Relaxed structures: Pnnm NiSb2(010) on Pnma PtSi(011)

8 cells of NiSb2(010) on 4 of PtSi(011), with [201] along [100]; the film is strained by +1.7% and −3.8% in the plane and +0.9% along its normal. The learned potential PET-MAD placed the film on the substrate, for up to three pairs of terminations. DFT then relaxed up to 6 Å on each side of the interface, with the rest of the substrate held and the rest of the film rigid, and the same atoms of each slab alone.

The strained slab of Pnnm NiSb2(010) alone (32 Ni and 64 Sb atoms), relaxed in r2SCAN+rVV10:
96
Lattice="-11.2212 0 0 -5.6106 -13.8836 0 0 0 25.6" pbc="T T F"
Sb -9.847 -12.238 7.073
Sb -4.94 -10.505 7.071
Sb -11.253 -8.77 7.069
Sb -6.339 -7.037 7.07
Sb -12.649 -5.303 7.071
Sb -7.738 -3.565 7.074
Sb -2.828 -1.829 7.076
Sb -9.145 -0.092 7.074
Ni -7.972 -13.518 8.209
Ni -14.286 -11.783 8.21
Ni -9.376 -10.046 8.21
Ni -4.464 -8.315 8.21
Ni -10.775 -6.582 8.21
Ni -5.864 -4.846 8.21
Ni -12.176 -3.112 8.21
Ni -7.269 -1.372 8.209
Sb -12.096 -12.94 8.781
Sb -7.187 -11.203 8.781
Sb -13.497 -9.47 8.782
Sb -8.585 -7.734 8.783
Sb -3.676 -6.001 8.782
Sb -9.987 -4.267 8.782
Sb -5.081 -2.53 8.781
Sb -11.395 -0.794 8.781
Sb -9.151 -13.867 10.329
Sb -15.463 -12.132 10.33
Sb -10.553 -10.396 10.33
Sb -5.643 -8.661 10.33
Sb -11.955 -6.926 10.33
Sb -7.045 -5.19 10.33
Sb -2.137 -3.455 10.329
Sb -8.45 -1.719 10.329
Ni -11.198 -12.66 11.23
Ni -6.289 -10.924 11.23
Ni -12.6 -9.189 11.23
Ni -7.69 -7.454 11.23
Ni -2.781 -5.719 11.23
Ni -9.092 -3.983 11.23
Ni -4.184 -2.248 11.23
Ni -10.497 -0.512 11.23
Sb -6.975 -13.199 12.105
Sb -13.287 -11.463 12.105
Sb -8.377 -9.727 12.106
Sb -3.467 -7.993 12.106
Sb -9.778 -6.257 12.106
Sb -4.868 -4.522 12.106
Sb -11.181 -2.787 12.105
Sb -6.273 -1.051 12.105
Sb -10.12 -12.328 13.488
Sb -5.211 -10.592 13.488
Sb -11.523 -8.857 13.488
Sb -6.613 -7.121 13.488
Sb -12.925 -5.386 13.488
Sb -8.016 -3.65 13.488
Sb -3.107 -1.915 13.488
Sb -9.418 -0.179 13.488
Ni -8.041 -13.528 14.372
Ni -14.353 -11.793 14.372
Ni -9.444 -10.057 14.372
Ni -4.534 -8.322 14.372
Ni -10.846 -6.586 14.372
Ni -5.937 -4.851 14.372
Ni -12.249 -3.115 14.372
Ni -7.34 -1.38 14.372
Sb -12.286 -12.997 15.231
Sb -7.377 -11.262 15.231
Sb -13.689 -9.526 15.231
Sb -8.78 -7.791 15.231
Sb -3.87 -6.055 15.231
Sb -10.182 -4.32 15.231
Sb -5.273 -2.584 15.231
Sb -0.364 -0.849 15.231
Sb -8.954 -13.808 16.827
Sb -15.266 -12.073 16.827
Sb -10.357 -10.337 16.827
Sb -5.447 -8.602 16.827
Sb -11.759 -6.866 16.827
Sb -6.85 -5.131 16.827
Sb -1.941 -3.395 16.827
Sb -8.253 -1.66 16.827
Ni -11.156 -12.657 17.362
Ni -6.247 -10.921 17.362
Ni -12.558 -9.186 17.362
Ni -7.649 -7.45 17.362
Ni -2.74 -5.715 17.362
Ni -9.052 -3.979 17.362
Ni -4.143 -2.244 17.362
Ni -10.454 -0.508 17.362
Sb -6.683 -13.104 18.512
Sb -12.995 -11.368 18.512
Sb -8.086 -9.633 18.512
Sb -14.398 -7.897 18.512
Sb -9.488 -6.162 18.512
Sb -4.579 -4.426 18.512
Sb -10.891 -2.691 18.512
Sb -5.982 -0.956 18.512
